Relaxed structures: amorphous SiO2/HfO2 with an oxide layer of 75% Ti and 25% Ra

Each slab has the added oxide between SiO2 below and HfO2 above. Learned potentials melted, quenched and relaxed it. DFT then relaxed only its middle, for up to 12 steps.

A slab (Hf24O110Ra2Si24Ti6), relaxed in r2SCAN:
166
Lattice="10.5 0 0 0 10.5 0 0 0 29" pbc="T T F"
O 2.688 8.373 5.135
O 8.114 7.74 5.232
O 5.634 8.903 5.175
O 8.917 5.226 5.467
O 0.233 7.231 5.456
O 9.83 2.774 5.679
O 2.514 5.866 5.805
Si 4.132 8.754 5.837
O 7.098 3.295 5.883
Si 9.237 6.753 5.895
O 1.936 1.716 5.955
Si 1.753 7.309 5.982
Si 7.04 8.724 5.979
O 4.581 2.198 6.145
O 4.945 4.82 6.125
Si 8.638 3.799 6.18
O 7.721 10.191 6.198
O 3.812 10.216 6.445
Si 0.407 1.832 6.507
Si 5.612 3.394 6.549
O 10.269 0.332 6.551
Si 3.354 1.25 6.656
Si 3.883 5.871 6.7
O 4.424 7.41 6.725
Si 8.854 0.055 7.311
O 9.16 6.843 7.518
O 6.888 8.104 7.5
O 1.863 7.658 7.602
O 8.757 3.938 7.807
O 0.353 2.418 8.045
O 3.043 1.366 8.225
O 8.46 1.379 8.161
O 5.71 3.415 8.153
O 3.432 5.638 8.255
Si 8.254 7.881 8.372
O 9.001 9.326 8.355
Si 9.342 2.672 8.639
Si 2.546 6.866 8.88
Si 4.538 2.257 8.986
O 5.474 1.076 9.618
O 1.331 6.091 9.61
O 7.915 7.327 9.857
O 3.265 7.905 9.865
O 3.889 3.147 10.161
O 9.271 3.217 10.154
O 6.647 9.372 10.752
Si 6.228 0.425 10.929
Si 1.284 5.831 11.187
Si 7.736 8.235 11.22
O 7.639 1.199 11.264
Si 2.698 8.381 11.294
O 9.259 8.841 11.355
O 1.836 9.721 11.366
O 1.739 2.452 11.493
Si 3.094 3.391 11.543
Si 9.213 4.107 11.516
O 10.372 5.23 11.565
O 2.537 4.922 11.662
O 1.479 7.338 11.816
O 7.902 4.745 12.127
O 5.282 0.586 12.236
O 3.915 8.258 12.324
Ti 0.229 9.261 12.265
O 10.389 0.643 12.484
Si 0.65 2.07 12.587
O 9.753 2.949 12.58
O 7.325 7.543 12.632
Ti 8.429 1.216 12.89
O 3.971 3.095 12.854
O 8.044 10.132 13.561
O 7.166 2.286 13.693
Ti 7.397 5.803 13.671
Hf 5.145 1.768 13.815
O 5.828 5.357 13.915
Si 3.683 8.256 13.922
O 0.219 8.663 13.909
O 1.27 2.262 14.056
O 2.772 9.539 14.33
O 2.725 7.01 14.371
O 5.083 8.257 14.649
O 10.409 6.197 14.799
Hf 6.834 9.114 14.77
O 9.351 1.818 15.088
O 8.352 4.699 15.115
Ti 1.074 7.486 15.122
O 5.961 0.339 15.247
O 3.616 1.35 15.197
O 7.439 7.182 15.323
Si 0.4 2.144 15.432
Ra 3.607 4.73 15.489
O 5.645 2.972 15.566
Hf 7.696 2.901 15.673
Ti 2.558 10.488 15.867
O 0.62 3.523 16.234
O 1.05 0.983 16.341
Hf 10.013 5.173 16.503
O 1.221 8.862 16.461
O 1.382 6.243 16.785
Hf 5.061 1.416 16.873
Si 7.485 7.373 16.93
O 7.283 9.024 16.945
O 3.808 10.201 17.2
O 7.076 1.763 17.361
O 8.99 6.879 17.374
O 3.633 2.776 17.486
O 8.621 3.748 17.453
O 3.832 6.371 17.972
O 6.53 6.648 17.991
Ti 0.399 9.254 18.09
O 9.366 10.213 18.21
O 0.161 5.192 18.725
Hf 1.945 6.338 18.729
O 1.673 10.192 18.78
Hf 7.492 10.02 18.912
O 5.216 1.106 18.952
Ra 0.401 2.221 19.048
Hf 7.432 3.131 18.984
O 5.718 4.03 19.103
O 0.452 7.724 19.167
O 5.551 8.958 19.167
Hf 5.036 7.026 19.323
Hf 3.736 10.112 19.29
Hf 4.014 3.086 19.366
Hf 9.245 6.502 19.422
O 7.967 1.335 19.841
O 2.776 4.691 19.8
O 3.157 8.078 19.783
O 8.138 8.285 19.811
O 8.196 4.835 19.898
O 2.911 1.425 19.953
O 4.254 3.049 21.503
O 9.506 3.041 21.506
O 4.261 6.541 21.503
O 9.509 6.544 21.503
O 4.259 10.039 21.506
O 9.508 10.041 21.505
O 1.729 3.042 21.701
O 6.98 3.043 21.7
O 1.736 6.544 21.695
O 6.984 6.544 21.702
O 1.733 10.043 21.701
O 6.983 10.041 21.697
Hf 2.845 1.293 21.99
Hf 8.097 1.293 21.989
Hf 2.848 4.793 21.987
Hf 8.096 4.793 21.989
Hf 2.852 8.294 21.989
Hf 8.101 8.293 21.99
Hf 0.26 3.041 23.089
Hf 5.509 3.043 23.087
Hf 0.266 6.542 23.085
Hf 5.514 6.542 23.089
Hf 0.264 10.04 23.089
Hf 5.516 10.041 23.087
O 1.409 1.291 23.516
O 4.22 1.298 23.458
O 6.66 1.291 23.512
O 9.469 1.293 23.462
O 1.41 4.793 23.51
O 4.217 4.796 23.464
O 6.659 4.791 23.514
O 9.469 4.795 23.46
O 1.416 8.291 23.512
O 4.225 8.292 23.463
O 6.666 8.294 23.515
O 9.475 8.294 23.463

A slab (Hf24O110Ra2Si24Ti6), relaxed in r2SCAN:
166
Lattice="10.5 0 0 0 10.5 0 0 0 29" pbc="T T F"
O 8.064 9.692 5.076
O 6.904 7.275 5.317
O 8.141 2.042 5.518
O 1.685 6.778 5.587
O 9.667 7.594 5.592
O 1.143 9.414 5.581
O 4.306 6.373 5.714
Si 8.178 8.204 5.781
O 1.596 1.596 5.895
O 2.412 4.269 5.955
Si 8.206 0.493 6.071
Si 0.683 7.931 6.115
Si 2.838 5.842 6.241
O 10.346 3.455 6.27
Si 5.647 7.048 6.37
Si 0.858 0.258 6.463
Si 1.409 3.101 6.528
O 9.749 0.4 6.585
Si 8.802 3.103 6.594
O 8.108 4.556 6.769
O 5.395 8.51 7.099
O 6.993 0.261 7.166
O 7.948 8.412 7.402
O 6.148 6.028 7.518
O 0.767 7.976 7.745
O 2.857 6.079 7.835
Si 6.639 9.309 7.834
O 8.52 2.298 7.991
O 1.36 10.481 7.986
O 1.627 2.932 8.115
Si 7.375 5.182 8.086
O 4.11 3.936 8.602
Si 0.899 9.18 8.836
O 6.852 3.969 9.02
O 8.628 5.67 9.014
Si 3.585 5.422 9.118
Si 2.784 3.177 9.23
Si 7.744 2.683 9.389
O 6.452 9.404 9.414
O 10.02 9.488 9.646
O 2.059 8.768 9.833
O 3.179 1.794 9.993
O 4.408 6.486 9.997
O 6.626 1.701 10.069
O 2.435 4.639 10.064
O 7.514 7.216 10.453
O 8.804 2.934 10.606
Si 8.765 6.171 10.567
O 10.357 6.529 10.704
Si 6.894 8.633 10.768
Si 9.691 9.755 11.221
Si 3.332 1.044 11.438
Si 1.985 8.763 11.435
O 0.55 3.873 11.512
Si 4.407 7.08 11.55
O 5.43 8.422 11.55
O 8.114 9.419 11.503
O 9.782 0.794 11.62
Si 6.096 2.089 11.581
O 5.333 3.486 11.718
Ti 1.044 5.503 11.764
O 2.724 7.332 11.77
O 3.035 9.962 11.778
O 4.923 0.918 11.895
Si 8.969 2.142 12.043
O 8.413 5.454 12.004
O 0.484 9.024 11.985
O 2.192 1.76 12.288
O 7.415 1.893 12.537
O 4.952 5.992 12.544
O 2.509 4.507 12.926
Ti 1.248 3.024 13.114
Ti 4.35 4.321 13.185
O 9.872 2.633 13.321
O 0.115 5.779 13.332
Si 8.966 5.989 13.489
Ti 4.765 9.738 13.492
O 8.649 7.595 13.641
O 4.038 8.155 13.779
O 4.403 2.653 13.934
O 6.362 9.568 14.167
O 3.671 0.301 14.55
O 8.32 5.179 14.728
O 1.899 2.399 14.8
Si 3.462 1.846 14.978
O 4.463 5.021 14.96
Ti 7.8 8.477 15.059
Hf 4.564 7.065 15.431
O 6.475 7.174 15.504
O 8.405 9.84 16.092
Ra 10.067 1.732 16.189
O 8.855 7.405 16.344
O 0.656 9.612 16.282
O 3.997 2.234 16.447
O 3.783 8.608 16.404
Hf 7.923 5.654 16.681
Hf 4.641 4.109 16.901
O 4.183 6.076 17.237
Ti 2.161 9.009 17.158
O 6.537 4.116 17.331
O 9.362 4.48 17.347
Hf 9.651 8.848 17.555
O 0.958 7.646 17.685
O 2.341 0.124 18.002
O 6.678 6.811 18.11
O 10.046 0.273 18.518
O 1.175 3.46 18.493
Ra 4.948 0.213 18.636
O 4.38 3.737 18.817
O 2.999 8.29 19.03
O 8.222 2.475 19.117
Hf 4.51 6.927 19.133
O 9.462 7.446 19.101
Hf 9.769 3.972 19.213
O 7.934 9.518 19.191
Hf 6.499 3.785 19.596
Hf 1.244 7.205 19.639
Hf 1.386 0.495 19.69
O 8.136 5.126 19.732
O 2.893 5.834 19.746
Hf 2.551 3.756 19.825
Hf 7.574 7.295 19.77
Hf 8.636 0.68 19.948
O 2.843 1.796 20.069
O 5.641 8.415 20.064
O 0.401 5.367 20.234
O 10.461 1.92 20.302
O 5.911 2.018 20.272
O 5.641 5.568 20.263
O 0.664 9.103 20.27
O 1.719 0.224 21.85
O 6.968 0.23 21.857
O 1.719 3.731 21.851
O 6.974 3.728 21.859
O 1.723 7.227 21.85
O 6.974 7.221 21.855
O 9.688 0.227 22.042
O 4.444 3.727 22.044
O 9.695 7.231 22.047
O 4.442 0.23 22.052
O 9.695 3.731 22.055
O 4.447 7.227 22.052
Hf 0.304 1.977 22.33
Hf 5.559 1.979 22.342
Hf 0.309 5.481 22.336
Hf 5.561 5.476 22.338
Hf 0.308 8.981 22.332
Hf 5.557 8.978 22.338
Hf 2.968 0.227 23.437
Hf 8.222 0.226 23.439
Hf 2.971 3.727 23.434
Hf 8.222 3.728 23.445
Hf 2.971 7.226 23.438
Hf 8.224 7.227 23.44
O 1.672 1.977 23.803
O 6.925 1.981 23.818
O 1.673 5.482 23.813
O 6.925 5.477 23.817
O 1.675 8.979 23.807
O 6.928 8.977 23.809
O 4.113 1.982 23.863
O 9.367 1.973 23.858
O 4.115 5.473 23.858
O 9.369 5.482 23.863
O 4.117 8.976 23.863
O 9.37 8.98 23.86

A slab (Hf24O110Ra2Si24Ti6), relaxed in r2SCAN:
166
Lattice="10.5 0 0 0 10.5 0 0 0 29" pbc="T T F"
O 3.106 8.949 5.081
O 0.48 10.253 5.11
O 5.95 8.423 5.232
O 4.925 0.256 5.561
O 8.492 9.428 5.668
O 8.967 1.576 5.81
Si 4.584 9.181 5.758
Si 1.683 9.349 5.804
O 7.892 6.78 5.907
Si 9.61 0.079 5.988
Si 7.364 8.308 6.076
O 0.907 7.991 6.197
O 6.48 2.259 6.324
O 8.209 4.13 6.5
O 10.202 5.732 6.619
Si 8.014 2.541 6.732
Si 5.309 1.259 6.765
Si 8.597 5.654 6.851
O 3.987 2.076 7.134
O 2.145 10.183 7.116
Si 0.682 6.831 7.275
O 4.511 8.769 7.353
O 10.131 0.107 7.546
O 2.105 6.207 7.647
O 7.072 8.589 7.659
O 5.833 0.377 8.028
Si 1.116 0.447 8.109
O 1.533 2.036 8.094
O 8.243 2.182 8.304
Si 3.064 2.583 8.332
Si 5.747 9.278 8.298
O 3.358 4.165 8.4
O 8.265 6.064 8.401
O 0.012 7.313 8.68
Si 2.675 5.5 8.967
Si 9.115 6.994 9.413
O 1.206 10.136 9.504
O 3.861 6.341 9.622
O 3.59 2.141 9.87
Si 8.692 2.351 9.855
O 8.201 8.234 9.863
O 5.688 8.891 9.865
O 1.413 5.324 9.956
O 10.249 2.088 10.252
O 8.372 3.871 10.364
O 6.329 6.376 10.48
Si 6.789 7.948 10.624
Si 4.831 5.906 10.842
O 9.36 6.261 10.84
O 7.823 1.381 10.853
O 4.66 4.305 11.102
Si 1.131 9.673 11.063
Si 3.7 2.996 11.264
O 2.276 8.545 11.32
O 2.134 3.545 11.505
Si 8.94 4.859 11.498
Si 1.346 5.004 11.534
O 10.179 9.203 11.62
O 1.52 0.578 11.808
Ti 0.637 2.099 11.931
O 10.434 4.349 12.02
O 4.335 6.821 12.072
O 7.092 8.197 12.173
O 1.855 6.225 12.402
Si 2.893 7.524 12.431
Si 8.024 1.442 12.472
O 3.871 2.248 12.674
O 9.561 1.856 12.85
O 7.98 4.995 12.762
Ti 8.694 8.931 12.774
O 7.801 0.024 13.177
O 7.071 2.555 13.164
O 1.327 2.304 13.797
O 3.212 8.253 13.805
Si 7.525 3.958 13.965
Si 2.985 2.619 14.09
O 2.869 4.222 14.265
O 8.882 8.232 14.338
O 0.697 9.447 14.509
O 8.861 3.546 14.802
O 6.39 4.492 14.889
Ti 10.28 2.433 15.046
O 1.595 6.782 15.238
O 3.568 1.798 15.283
Ti 1.996 8.569 15.278
Ra 6.002 1.119 15.512
Ra 5.652 6.912 15.513
O 9.666 0.899 15.616
Hf 2.064 5.06 15.927
Hf 9.554 9.379 15.979
O 0.656 3.53 16.292
O 3.643 9.072 16.435
O 7.535 9.459 16.359
O 3.861 5.162 16.705
O 0.785 8.71 16.837
O 8.9 7.761 17.815
O 5.923 2.737 17.91
O 1.453 5.57 17.874
O 5.659 0.05 18.024
O 9.243 2.613 17.991
O 6.114 5.288 18.098
Ti 4.048 9.454 18.133
O 2.423 0.212 18.208
O 9.319 5.048 18.151
O 9.502 10.242 18.18
O 2.408 3.234 18.288
Ti 0.393 3.865 18.342
Hf 4.334 4.025 18.262
O 5.536 8.062 18.37
Hf 7.46 9.135 18.362
Hf 7.653 3.856 18.488
Hf 0.959 9.312 18.683
O 2.804 8.185 18.933
Hf 9.263 6.599 19.475
Hf 5.795 1.33 19.616
Hf 9.324 1.278 19.556
Hf 2.42 1.621 19.648
Hf 2.077 6.41 19.577
Hf 5.961 6.554 19.638
O 0.515 2.544 19.697
O 4.026 5.486 19.831
O 0.454 7.705 19.79
O 7.571 2.485 19.918
O 4.225 2.62 19.873
O 7.574 7.73 19.929
O 7.536 10.482 19.979
O 4.118 0.03 20.085
O 0.502 5.136 20.096
O 7.594 5.202 20.093
O 0.597 0.132 20.161
O 2.303 1.162 21.731
O 5.804 1.161 21.734
O 9.305 1.163 21.734
O 2.306 6.414 21.74
O 5.805 6.41 21.737
O 9.308 6.414 21.737
O 2.308 3.886 21.929
O 5.807 3.883 21.931
O 9.308 3.886 21.934
O 2.308 9.134 21.932
O 5.808 9.133 21.929
O 9.306 9.134 21.931
Hf 0.557 5.001 22.222
Hf 4.058 5 22.219
Hf 7.557 4.998 22.219
Hf 0.556 10.249 22.215
Hf 4.059 10.247 22.214
Hf 7.558 10.249 22.217
Hf 2.307 2.411 23.317
Hf 5.806 2.411 23.32
Hf 9.307 2.411 23.32
Hf 2.306 7.663 23.325
Hf 5.807 7.662 23.321
Hf 9.306 7.663 23.321
O 0.556 1.116 23.687
O 4.056 1.115 23.685
O 7.558 1.115 23.691
O 0.56 3.556 23.744
O 4.057 3.557 23.744
O 7.556 3.557 23.746
O 0.556 6.368 23.695
O 4.058 6.366 23.693
O 7.557 6.366 23.69
O 0.556 8.81 23.744
O 4.058 8.808 23.745
O 7.555 8.808 23.745

A slab (Hf24O110Ra2Si24Ti6), relaxed in r2SCAN:
166
Lattice="10.5 0 0 0 10.5 0 0 0 29" pbc="T T F"
O 5.563 3.87 5.106
O 8.309 4.967 5.12
O 2.836 3.386 5.34
O 0.028 6.51 5.38
O 0.514 9.245 5.495
O 0.252 3.848 5.604
O 1.137 1.319 5.798
Si 7.028 4.199 5.808
Si 9.777 5.136 5.842
O 6.629 0.207 6
O 9.182 0.542 6.019
O 7.637 2.713 6.016
Si 4.324 3.213 5.982
O 4.456 1.588 6.111
Si 1.472 2.885 6.077
Si 0.607 7.782 6.21
O 4.326 9.26 6.159
Si 0.201 0.11 6.331
Si 7.81 1.194 6.516
O 2.194 7.564 6.528
Si 5.103 0.162 6.552
O 6.644 5.121 7.103
Si 3.623 8.075 7.099
O 4.559 6.758 7.312
O 4.365 4.037 7.405
O 9.522 5.233 7.429
O 10.154 7.907 7.533
O 1.792 2.909 7.668
Si 5.218 5.362 7.871
O 0.399 10.289 7.952
O 7.838 1.337 8.118
O 5.194 0.178 8.16
O 3.38 8.829 8.524
Si 10.381 8.952 8.765
Si 9.358 4.75 8.938
O 8.015 3.836 9.03
Si 4.737 9.53 9.246
Si 1.621 3.272 9.254
Si 7.634 2.32 9.384
O 0.147 3.902 9.42
O 8.879 9.159 9.364
O 5.083 5.501 9.464
O 6.224 8.939 9.688
O 2.761 4.305 9.791
O 9.202 6.08 9.805
O 0.811 8.484 9.989
O 6.156 2.318 10.13
O 2.764 6.864 10.147
O 1.74 1.99 10.257
Si 3.673 5.547 10.286
O 8.757 1.858 10.423
Si 7.681 8.943 10.442
O 4.024 9.739 10.652
Si 1.553 7.488 11.03
O 7.793 7.589 11.319
O 7.956 10.156 11.537
O 0.102 0.373 11.566
Si 9.057 0.834 11.621
Si 5.561 2.29 11.65
O 0.565 6.257 11.581
Ti 9.086 6.33 11.614
Si 1.418 1.343 11.715
O 4.181 5.642 11.825
O 8.682 4.569 12.036
O 4.216 3.12 12.064
O 5.315 0.803 12.154
Si 4.068 10.271 12.16
O 2.638 0.488 12.298
O 1.88 8.047 12.508
O 6.67 2.975 12.635
O 8.92 1.823 12.928
O 1.132 2.4 12.902
Si 8.264 3.312 12.916
Si 4.011 4.503 12.929
O 9.58 7.231 13.331
O 4.234 9.229 13.37
Ti 0.712 6.715 13.602
O 2.595 4.743 13.691
O 5.126 4.653 14.125
O 0.037 4.857 14.124
Hf 1.299 3.408 14.535
O 8.035 3.696 14.472
Ti 2.906 9.059 14.658
Ti 6.229 3.317 14.805
O 1.603 7.673 14.946
O 5.209 1.771 15.008
O 2.604 0.3 15.191
Ti 9.336 4.739 15.836
O 2.906 3.113 15.863
Ti 3.786 1.534 16.026
O 9.921 6.293 16.095
O 3.783 8.567 16.134
O 0.059 3.366 16.222
Ra 3.75 5.897 16.301
O 6.436 3.807 16.459
Ra 10.291 8.624 17.227
O 4.412 1.802 17.809
O 8.74 4.62 17.918
O 8.012 7.177 17.973
O 1.916 10.063 18
O 8.657 2.133 18.148
O 1.638 2.123 18.235
O 1.644 4.639 18.218
Hf 3.44 8.866 18.217
O 5.235 9.882 18.189
O 8.227 9.904 18.183
Hf 7.058 3.401 18.395
O 5.016 4.388 18.407
O 5.004 7.293 18.443
Hf 10.426 3.236 18.461
O 2.376 7.22 18.526
Hf 3.22 3.302 18.743
Hf 6.781 8.557 18.713
O 10.306 7.106 19.544
Hf 8.611 6.101 19.571
Hf 1.524 0.637 19.687
Hf 5.043 0.719 19.723
Hf 8.618 0.662 19.659
O 6.658 1.9 19.659
Hf 1.419 5.97 19.728
Hf 5.274 5.851 19.789
O 10.346 1.882 19.939
O 6.981 4.624 20.05
O 10.299 4.58 20.11
O 3.395 9.789 20.145
O 10.35 9.942 20.122
O 3.363 1.936 20.162
O 3.337 4.883 20.216
O 6.892 7.155 20.219
O 6.788 9.921 20.272
O 1.59 0.549 21.837
O 5.095 0.547 21.836
O 8.594 0.551 21.837
O 1.599 5.8 21.85
O 5.098 5.799 21.85
O 8.601 5.804 21.856
O 1.595 3.273 22.042
O 5.098 3.272 22.039
O 8.597 3.276 22.045
O 1.599 8.52 22.034
O 5.097 8.518 22.035
O 8.598 8.522 22.043
Hf 3.347 4.388 22.331
Hf 6.847 4.39 22.336
Hf 10.348 4.391 22.338
Hf 3.348 9.636 22.317
Hf 6.846 9.636 22.321
Hf 10.349 9.638 22.319
Hf 1.594 1.798 23.425
Hf 5.095 1.798 23.424
Hf 8.594 1.798 23.426
Hf 1.6 7.053 23.432
Hf 5.098 7.051 23.433
Hf 8.6 7.055 23.439
O 3.345 0.505 23.788
O 6.844 0.503 23.793
O 10.342 0.503 23.794
O 3.35 5.756 23.805
O 6.848 5.756 23.811
O 10.355 5.757 23.814
O 3.345 2.946 23.854
O 6.844 2.945 23.858
O 10.345 2.944 23.859
O 3.349 8.201 23.853
O 6.846 8.2 23.854
O 10.352 8.201 23.852

A slab (Hf24O110Ra2Si24Ti6), relaxed in r2SCAN:
166
Lattice="10.5 0 0 0 10.5 0 0 0 29" pbc="T T F"
O 8.124 0.929 5.165
O 7.974 6.078 5.309
O 0.269 1.223 5.437
O 9.106 3.44 5.366
O 7.489 8.835 5.383
O 5.513 0.102 5.479
Si 9.298 1.867 5.803
Si 7.098 10.354 5.827
O 2.879 0.58 5.978
O 4.642 2.486 6.07
Si 8.251 4.642 6.088
O 5.643 7.14 6.103
Si 7.268 7.373 6.063
O 1.047 9.253 6.242
O 6.774 4.021 6.288
O 4.247 4.987 6.325
Si 1.318 0.357 6.358
Si 4.408 0.924 6.362
O 2.831 7.26 6.421
Si 4.265 6.544 6.745
Si 5.257 3.793 6.757
Si 1.547 7.996 7.148
O 7.22 0.104 7.439
O 9.171 1.807 7.424
O 0.276 7.023 7.431
O 9.016 5.047 7.477
O 8.074 7.434 7.496
O 1.049 0.831 7.895
O 4.71 0.629 7.952
Si 9.333 6.546 8.051
O 5.75 8.758 8.255
O 5.366 3.629 8.369
O 4.401 6.579 8.367
Si 6.03 10.327 8.493
Si 10.263 1.562 8.576
O 2.059 8.61 8.556
O 2.837 3.448 8.929
O 0.226 3.005 9.098
Si 4.974 7.773 9.294
Si 4.343 3.401 9.588
O 9.666 6.613 9.646
O 9.837 0.642 9.848
Si 1.498 3.546 9.906
O 6.352 0.161 10.03
Si 2.324 8.71 10.105
O 3.926 8.623 10.212
O 4.57 2.003 10.33
O 1.136 5.035 10.338
O 5.937 7.141 10.39
Si 0.415 6.398 10.704
O 1.628 10.027 10.696
O 4.576 4.481 10.773
O 1.644 7.43 10.755
Si 0.091 10.393 11.084
Si 5.526 1.015 11.151
O 1.639 2.753 11.315
O 9.722 9.083 11.458
O 7.95 7.077 11.816
Si 6.37 7.174 11.927
O 4.559 0.123 12.076
O 6.633 1.79 12.075
O 10.332 6.611 12.218
O 0.245 0.819 12.39
Si 4.654 4.72 12.369
Si 9.247 7.825 12.365
O 5.852 5.808 12.65
Si 1.038 2.205 12.716
O 3.24 5.337 12.819
O 5.976 8.382 12.912
O 5.113 3.486 13.322
O 10.323 3.046 13.479
Si 6.305 2.378 13.575
O 2.248 2.082 13.765
O 8.85 8.322 13.839
Hf 4.701 9.661 13.75
O 3.243 8.319 13.978
Ti 3.022 6.478 14.248
O 5.692 1.111 14.389
O 7.537 3.122 14.35
O 8.568 0.742 14.712
Ti 9.364 2.422 14.889
Ti 8.108 9.543 15.019
O 4.316 6.114 15.281
O 1.429 6.151 15.266
O 3.588 0.212 15.436
Ra 6.899 5.74 15.425
O 6.191 9.465 15.527
O 0.287 1.55 15.749
Hf 2.177 1.868 15.734
Ti 5.209 0.527 16.284
O 9.567 3.969 16.349
O 9.033 8.901 16.327
O 1.93 3.724 16.495
Ti 0.561 5.189 16.518
O 5.681 2.154 16.875
Ra 2.384 8.442 16.934
O 0.095 6.765 17.588
O 2.93 1.5 17.707
O 4.685 10.036 17.872
O 7.517 4.631 18.046
O 4.498 7.117 17.98
O 7.497 7.278 18.047
O 0.442 9.685 18.217
Hf 9.251 8.609 18.301
O 7.516 9.824 18.265
Ti 9.314 3.506 18.424
O 4.11 4.222 18.382
O 0.62 4.569 18.366
Hf 5.984 3.324 18.501
Hf 2.246 3.278 18.616
Hf 5.885 8.417 18.557
O 0.115 2.199 18.745
O 7.973 2.256 18.769
O 2.32 7.048 19.48
Hf 3.916 0.586 19.594
Hf 4.069 5.959 19.618
Hf 0.715 0.483 19.685
O 5.614 1.786 19.715
Hf 7.583 5.98 19.674
Hf 0.628 6.122 19.686
Hf 7.39 0.594 19.753
O 9.355 7.208 19.879
O 9.237 4.525 20.041
O 2.381 1.876 20.072
O 5.866 7.109 20.095
O 2.404 9.828 20.111
O 9.289 10.128 20.124
O 2.318 4.637 20.2
O 5.946 4.594 20.154
O 5.746 9.798 20.18
O 0.574 0.503 21.807
O 4.074 0.51 21.804
O 7.574 0.51 21.806
O 0.578 5.753 21.811
O 4.075 5.762 21.809
O 7.574 5.763 21.811
O 0.576 3.227 22.002
O 4.075 3.235 22.005
O 7.578 3.237 21.999
O 0.575 8.477 21.992
O 4.076 8.484 22.006
O 7.574 8.484 22.005
Hf 2.325 4.349 22.294
Hf 5.826 4.353 22.29
Hf 9.329 4.351 22.293
Hf 2.324 9.598 22.285
Hf 5.824 9.601 22.291
Hf 9.326 9.6 22.287
Hf 0.574 1.76 23.392
Hf 4.074 1.762 23.39
Hf 7.575 1.766 23.388
Hf 0.575 7.015 23.391
Hf 4.074 7.013 23.395
Hf 7.574 7.016 23.396
O 2.324 0.468 23.758
O 5.822 0.472 23.761
O 9.324 0.47 23.759
O 2.323 2.909 23.822
O 5.827 2.913 23.814
O 9.325 2.912 23.819
O 2.328 5.72 23.765
O 5.823 5.722 23.764
O 9.325 5.722 23.764
O 2.32 8.162 23.817
O 5.825 8.164 23.823
O 9.329 8.164 23.815
